Relaxed crystal structures

LaTbC4 (C2/m), relaxed in r2SCAN:
{"group": "C2/m", "cell": {"a": 7.52, "b": 3.8, "c": 7.388, "beta": 118.12}, "sites": [["La", "2a", 0, 0, 0], ["Tb", "2d", 0, 0.5, 0.5], ["C", "4i", 0.1918, 0, 0.7805], ["C", "4i", 0.2957, 0, 0.6827]]}

LaB2C4 (Pm), relaxed in r2SCAN:
{"group": "Pm", "cell": {"a": 3.915, "b": 4.144, "c": 5.267, "beta": 110.72}, "sites": [["La", "1a", 0, 0, 0], ["B", "1b", 0.606, 0.5, 0.1493], ["B", "1b", 0.0297, 0.5, 0.6381], ["C", "1b", 0.4402, 0.5, 0.833], ["C", "1b", 0.3881, 0.5, 0.3519], ["C", "1b", 1.0204, 0.5, 0.3389], ["C", "1b", 0.6427, 0.5, 0.6432]]}

LaB3C3 (Amm2), relaxed in r2SCAN:
{"group": "Amm2", "cell": {"a": 4.064, "b": 4.047, "c": 10.07}, "sites": [["La", "2a", 0, 0, 0], ["B", "2b", 0.5, 0, 0.5701], ["C", "2b", 0.5, 0, 0.4152], ["C", "4e", 0.5, 0.1791, 0.1654], ["B", "4e", 0.5, 0.2066, 0.8146]]}

LaBeC5 (Amm2), relaxed in r2SCAN:
{"group": "Amm2", "cell": {"a": 4.058, "b": 3.889, "c": 10.266}, "sites": [["La", "2a", 0, 0, 0], ["Be", "2b", 0.5, 0, 0.5811], ["C", "2b", 0.5, 0, 0.4144], ["C", "4e", 0.5, 0.1766, 0.1894], ["C", "4e", 0.5, 0.1913, 0.8244]]}

LaB2C2 (I4/mcm), relaxed in r2SCAN:
{"group": "I4/mcm", "cell": {"a": 5.386, "c": 8.007}, "sites": [["La", "4a", 0, 0, 0.25], ["B", "8h", 0.3618, 0.8618, 0], ["C", "8h", 0.1609, 0.6609, 0]]}

LaB2C4 (Cmmm), relaxed in PBE:
{"group": "Cmmm", "cell": {"a": 3.871, "b": 10.172, "c": 4.114}, "sites": [["La", "2a", 0, 0, 0], ["B", "4j", 0, 0.4172, 0.5], ["C", "8q", 0.1833, 0.1809, 0.5]]}
